Relaxed structures from a DFT study of these cases:
- Zn on Ru's site in RuAl (Pm-3m)
- Zn on Al's site in RuAl (Pm-3m)

They can include metastable forms and reference structures, such as a clean host or a free molecule. Learned potentials proposed many of the starting structures, and made any amorphous part.

A periodic cell (Al108Ru107Zn), relaxed in r2SCAN:
216
Lattice="8.9509 8.9509 8.9509 -8.9509 8.9509 -8.9509 -8.9509 -8.9509 8.9509" pbc="T T T"
Al -7.398 7.398 -7.398
Ru -8.951 5.963 -5.963
Ru -5.963 8.951 -5.963
Ru -5.948 5.948 -5.948
Al -10.44 4.47 -4.47
Al -7.462 4.47 -4.47
Al -4.475 4.475 -4.475
Al -7.464 7.464 -4.484
Al -4.47 7.462 -4.47
Al -4.47 10.44 -4.47
Ru -11.935 2.981 -2.981
Ru -8.951 2.98 -2.98
Ru -5.967 2.981 -2.981
Ru -3.003 3.003 -3.003
Ru -8.951 5.968 -2.983
Ru -5.97 5.97 -2.984
Ru -2.981 5.967 -2.981
Ru -5.968 8.951 -2.983
Ru -2.98 8.951 -2.98
Ru -2.981 11.935 -2.981
Al -1.553 1.553 -1.553
Al -13.435 1.487 -1.487
Al -10.445 1.488 -1.488
Al -7.457 1.488 -1.488
Al -4.467 1.487 -1.487
Al -10.443 4.475 -1.493
Al -7.458 4.475 -1.493
Al -4.48 4.48 -1.489
Al -1.487 4.467 -1.487
Al -7.463 7.463 -1.494
Al -4.475 7.458 -1.493
Al -1.488 7.457 -1.488
Al -4.475 10.443 -1.493
Al -1.488 10.445 -1.488
Al -1.487 13.435 -1.487
Ru -14.992 0 0
Ru -11.943 0 0
Ru -8.951 0 0
Ru -5.959 0 0
Ru -2.909 0 0
Zn 0 0 0
Ru 0 2.909 0
Ru -11.934 2.983 0
Ru -8.951 2.986 0
Ru -5.968 2.983 0
Ru -2.988 2.988 0
Ru -8.951 5.965 0
Ru -5.971 5.971 0
Ru -2.983 5.968 0
Ru 0 5.959 0
Ru -5.965 8.951 0
Ru -2.986 8.951 0
Ru 0 8.951 0
Ru -2.983 11.934 0
Ru 0 11.943 0
Ru 0 14.992 0
Al -13.435 -1.487 1.487
Al -10.445 -1.488 1.488
Al -7.457 -1.488 1.488
Al -4.467 -1.487 1.487
Al -13.435 1.487 1.487
Al -10.445 1.488 1.488
Al -7.457 1.488 1.488
Al -4.467 1.487 1.487
Al -10.443 4.475 1.493
Al -7.458 4.475 1.493
Al -4.48 4.48 1.489
Al -1.487 4.467 1.487
Al 1.487 4.467 1.487
Al -7.463 7.463 1.494
Al -4.475 7.458 1.493
Al -1.488 7.457 1.488
Al 1.488 7.457 1.488
Al -4.475 10.443 1.493
Al -1.488 10.445 1.488
Al 1.488 10.445 1.488
Al -1.487 13.435 1.487
Al 1.487 13.435 1.487
Al -1.553 -1.553 1.553
Al -1.553 1.553 1.553
Al 1.553 1.553 1.553
Ru 0 0 2.909
Ru -11.935 -2.981 2.981
Ru -8.951 -2.98 2.98
Ru -5.967 -2.981 2.981
Ru -3.003 -3.003 3.003
Ru -11.934 0 2.983
Ru -8.951 0 2.986
Ru -5.968 0 2.983
Ru -2.988 0 2.988
Ru -11.935 2.981 2.981
Ru -8.951 2.98 2.98
Ru -5.967 2.981 2.981
Ru -3.003 3.003 3.003
Ru 0 2.988 2.988
Ru 3.003 3.003 3.003
Ru -8.951 5.968 2.983
Ru -5.97 5.97 2.984
Ru -2.981 5.967 2.981
Ru 0 5.968 2.983
Ru 2.981 5.967 2.981
Ru -5.968 8.951 2.983
Ru -2.98 8.951 2.98
Ru 0 8.951 2.986
Ru 2.98 8.951 2.98
Ru -2.981 11.935 2.981
Ru 0 11.934 2.983
Ru 2.981 11.935 2.981
Al -10.44 -4.47 4.47
Al -7.462 -4.47 4.47
Al -4.475 -4.475 4.475
Al -10.443 -1.493 4.475
Al -7.458 -1.493 4.475
Al -4.48 -1.489 4.48
Al -1.487 -1.487 4.467
Al -10.443 1.493 4.475
Al -7.458 1.493 4.475
Al -4.48 1.489 4.48
Al -1.487 1.487 4.467
Al 1.487 1.487 4.467
Al -10.44 4.47 4.47
Al -7.462 4.47 4.47
Al -4.475 4.475 4.475
Al -1.489 4.48 4.48
Al 1.489 4.48 4.48
Al 4.475 4.475 4.475
Al -7.464 7.464 4.484
Al -4.47 7.462 4.47
Al -1.493 7.458 4.475
Al 1.493 7.458 4.475
Al 4.47 7.462 4.47
Al -4.47 10.44 4.47
Al -1.493 10.443 4.475
Al 1.493 10.443 4.475
Al 4.47 10.44 4.47
Ru -5.948 -5.948 5.948
Ru -5.948 5.948 5.948
Ru 5.948 5.948 5.948
Ru -8.951 -5.963 5.963
Ru -8.951 -2.983 5.968
Ru -5.97 -2.984 5.97
Ru -2.981 -2.981 5.967
Ru -8.951 0 5.965
Ru -5.971 0 5.971
Ru -2.983 0 5.968
Ru 0 0 5.959
Ru -8.951 2.983 5.968
Ru -5.97 2.984 5.97
Ru -2.981 2.981 5.967
Ru 0 2.983 5.968
Ru 2.981 2.981 5.967
Ru -8.951 5.963 5.963
Ru -2.984 5.97 5.97
Ru 0 5.971 5.971
Ru 2.984 5.97 5.97
Ru -5.963 8.951 5.963
Ru -2.983 8.951 5.968
Ru 0 8.951 5.965
Ru 2.983 8.951 5.968
Ru 5.963 8.951 5.963
Al -7.398 -7.398 7.398
Al -7.398 7.398 7.398
Al 7.398 7.398 7.398
Al -7.464 -4.484 7.464
Al -4.47 -4.47 7.462
Al -7.463 -1.494 7.463
Al -4.475 -1.493 7.458
Al -1.488 -1.488 7.457
Al -7.463 1.494 7.463
Al -4.475 1.493 7.458
Al -1.488 1.488 7.457
Al 1.488 1.488 7.457
Al -7.464 4.484 7.464
Al -4.47 4.47 7.462
Al -1.493 4.475 7.458
Al 1.493 4.475 7.458
Al 4.47 4.47 7.462
Al -4.484 7.464 7.464
Al -1.494 7.463 7.463
Al 1.494 7.463 7.463
Al 4.484 7.464 7.464
Ru -5.963 -5.963 8.951
Ru -5.968 -2.983 8.951
Ru -2.98 -2.98 8.951
Ru -5.965 0 8.951
Ru -2.986 0 8.951
Ru 0 0 8.951
Ru -5.968 2.983 8.951
Ru -2.98 2.98 8.951
Ru 0 2.986 8.951
Ru 2.98 2.98 8.951
Ru -5.963 5.963 8.951
Ru -2.983 5.968 8.951
Ru 0 5.965 8.951
Ru 2.983 5.968 8.951
Ru 5.963 5.963 8.951
Al -4.47 -4.47 10.44
Al -4.475 -1.493 10.443
Al -1.488 -1.488 10.445
Al -4.475 1.493 10.443
Al -1.488 1.488 10.445
Al 1.488 1.488 10.445
Al -4.47 4.47 10.44
Al -1.493 4.475 10.443
Al 1.493 4.475 10.443
Al 4.47 4.47 10.44
Ru -2.981 -2.981 11.935
Ru -2.983 0 11.934
Ru 0 0 11.943
Ru -2.981 2.981 11.935
Ru 0 2.983 11.934
Ru 2.981 2.981 11.935
Al -1.487 -1.487 13.435
Al -1.487 1.487 13.435
Al 1.487 1.487 13.435
Ru 0 0 14.992

A periodic cell (Al107Ru108Zn), relaxed in r2SCAN:
216
Lattice="8.9509 8.9509 8.9509 -8.9509 8.9509 -8.9509 -8.9509 -8.9509 8.9509" pbc="T T T"
Ru -8.953 5.967 -5.965
Ru -5.965 5.967 -5.965
Ru -5.967 8.951 -5.967
Al -10.443 4.475 -4.475
Al -7.459 4.475 -4.476
Al -4.475 4.475 -4.475
Al -7.459 7.459 -4.475
Al -4.475 7.459 -4.475
Al -4.475 10.443 -4.475
Ru -11.934 2.983 -2.984
Ru -8.951 2.983 -2.984
Ru -5.968 2.983 -2.984
Ru -2.984 2.983 -2.984
Ru -8.951 5.967 -2.983
Ru -5.968 5.967 -2.983
Ru -2.984 5.967 -2.984
Ru -5.965 8.949 -2.984
Ru -2.983 8.951 -2.983
Ru -2.983 11.934 -2.983
Al -13.426 1.492 -1.492
Al -10.443 1.492 -1.491
Al -7.459 1.492 -1.491
Al -4.476 1.492 -1.491
Al -1.492 1.492 -1.492
Al -10.442 4.476 -1.492
Al -7.459 4.475 -1.491
Al -4.476 4.476 -1.492
Al -1.492 4.476 -1.492
Al -7.459 7.459 -1.492
Al -4.475 7.459 -1.491
Al -1.492 7.459 -1.492
Al -4.476 10.443 -1.492
Al -1.491 10.443 -1.491
Al -1.492 13.426 -1.492
Ru -14.918 0 0
Ru -8.952 0 0
Ru -5.966 0 0
Ru 0 0 0
Ru -11.934 2.986 -0.002
Ru -8.952 2.984 0
Ru -5.966 2.984 0
Ru -2.984 2.986 -0.002
Ru 0 2.984 0
Ru -8.951 5.967 0
Ru -5.968 5.967 0
Ru -2.984 5.968 0
Ru -0.002 5.967 -0.002
Ru 0 8.949 0
Ru -5.967 8.951 -0.001
Ru -2.984 8.951 0
Ru -2.984 11.934 0
Ru 0 11.936 0
Ru -0.002 14.918 -0.002
Al -13.426 -1.492 1.492
Al -10.443 -1.491 1.492
Al -7.459 -1.491 1.492
Al -4.476 -1.491 1.492
Al -1.492 -1.492 1.492
Al -13.421 1.492 1.492
Al -10.444 1.492 1.492
Al -7.459 1.492 1.492
Al -4.474 1.492 1.492
Al -1.498 1.492 1.492
Zn 1.492 1.492 1.492
Al -10.443 4.475 1.492
Al -7.459 4.474 1.492
Al -4.476 4.475 1.492
Al -1.492 4.476 1.492
Al 1.492 4.481 1.492
Al -7.459 7.46 1.492
Al -4.476 7.46 1.492
Al -1.491 7.459 1.492
Al 1.492 7.458 1.492
Al -4.477 10.443 1.492
Al -1.491 10.443 1.492
Al 1.492 10.443 1.492
Al -1.491 13.426 1.492
Al 1.492 13.428 1.492
Al 1.492 16.404 1.492
Ru -11.934 -2.984 2.983
Ru -8.951 -2.984 2.983
Ru -5.968 -2.984 2.983
Ru -2.984 -2.984 2.983
Ru -11.934 -0.002 2.986
Ru -8.952 0 2.984
Ru -5.966 0 2.984
Ru -2.984 -0.002 2.986
Ru 0 0 2.984
Ru -11.934 2.986 2.986
Ru -8.952 2.984 2.984
Ru -5.966 2.984 2.984
Ru -2.984 2.986 2.986
Ru 0 2.984 2.984
Ru 2.984 2.984 2.984
Ru -8.951 5.967 2.983
Ru -5.968 5.967 2.983
Ru -2.984 5.968 2.983
Ru -0.002 5.967 2.986
Ru 2.986 5.967 2.986
Ru 0 8.949 2.984
Ru 2.984 8.949 2.984
Ru -5.967 8.951 2.985
Ru -2.984 8.951 2.983
Ru -2.984 11.934 2.983
Ru 0 11.936 2.984
Ru 2.984 11.936 2.984
Al -10.443 -4.475 4.475
Al -7.459 -4.476 4.475
Al -4.475 -4.475 4.475
Al -10.442 -1.492 4.476
Al -7.459 -1.491 4.475
Al -4.476 -1.492 4.476
Al -1.492 -1.492 4.476
Al -10.443 1.492 4.475
Al -7.459 1.492 4.474
Al -4.476 1.492 4.475
Al -1.492 1.492 4.476
Al 1.492 1.492 4.481
Al -10.442 4.476 4.476
Al -7.459 4.475 4.475
Al -4.476 4.476 4.476
Al -1.492 4.476 4.476
Al 1.492 4.476 4.476
Al 4.476 4.476 4.476
Al -7.459 7.459 4.475
Al -4.475 7.459 4.475
Al -1.492 7.459 4.476
Al 1.492 7.459 4.475
Al 4.476 7.459 4.476
Al -4.476 10.443 4.475
Al -1.491 10.443 4.475
Al 1.492 10.443 4.474
Al 4.475 10.443 4.475
Ru -8.953 -5.965 5.967
Ru -5.965 -5.965 5.967
Ru -8.951 -2.983 5.967
Ru -5.968 -2.983 5.967
Ru -2.984 -2.984 5.967
Ru -8.951 0 5.967
Ru -5.968 0 5.967
Ru -2.984 0 5.968
Ru -0.002 -0.002 5.967
Ru -8.951 2.983 5.967
Ru -5.968 2.983 5.967
Ru -2.984 2.983 5.968
Ru -0.002 2.986 5.967
Ru 2.986 2.986 5.967
Ru -8.951 5.967 5.967
Ru -5.968 5.967 5.967
Ru -2.984 5.967 5.967
Ru 0 5.968 5.968
Ru 2.983 5.968 5.968
Ru 5.967 5.967 5.967
Ru -5.965 8.949 5.967
Ru -2.983 8.951 5.967
Ru 0 8.951 5.967
Ru 2.983 8.951 5.967
Ru 5.967 8.951 5.967
Al -7.459 -4.475 7.459
Al -4.475 -4.475 7.459
Al -7.459 -1.492 7.459
Al -4.475 -1.491 7.459
Al -1.492 -1.492 7.459
Al -7.459 1.492 7.46
Al -4.476 1.492 7.46
Al -1.491 1.492 7.459
Al 1.492 1.492 7.458
Al -7.459 4.475 7.459
Al -4.475 4.475 7.459
Al -1.492 4.476 7.459
Al 1.492 4.475 7.459
Al 4.476 4.476 7.459
Al -7.459 7.459 7.459
Al -4.475 7.459 7.459
Al -1.491 7.459 7.459
Al 1.492 7.46 7.46
Al 4.475 7.459 7.459
Al 7.459 7.459 7.459
Ru -5.965 -2.984 8.949
Ru 0 0 8.949
Ru 0 2.984 8.949
Ru 2.984 2.984 8.949
Ru -5.965 5.967 8.949
Ru -2.984 8.949 8.949
Ru 5.967 8.949 8.949
Ru -5.967 -5.967 8.951
Ru -2.983 -2.983 8.951
Ru -5.967 -0.001 8.951
Ru -2.984 0 8.951
Ru -5.967 2.985 8.951
Ru -2.984 2.983 8.951
Ru -2.983 5.967 8.951
Ru 0 5.967 8.951
Ru 2.983 5.967 8.951
Ru 5.967 5.967 8.951
Al -4.475 -4.475 10.443
Al -4.476 -1.492 10.443
Al -1.491 -1.491 10.443
Al -4.477 1.492 10.443
Al -1.491 1.492 10.443
Al 1.492 1.492 10.443
Al -4.476 4.475 10.443
Al -1.491 4.475 10.443
Al 1.492 4.474 10.443
Al 4.475 4.475 10.443
Ru -2.983 -2.983 11.934
Ru -2.984 0 11.934
Ru 0 0 11.936
Ru -2.984 2.983 11.934
Ru 0 2.984 11.936
Ru 2.984 2.984 11.936
Al -1.492 -1.492 13.426
Al -1.491 1.492 13.426
Al 1.492 1.492 13.428
Ru -0.002 -0.002 14.918
Al 1.492 1.492 16.404
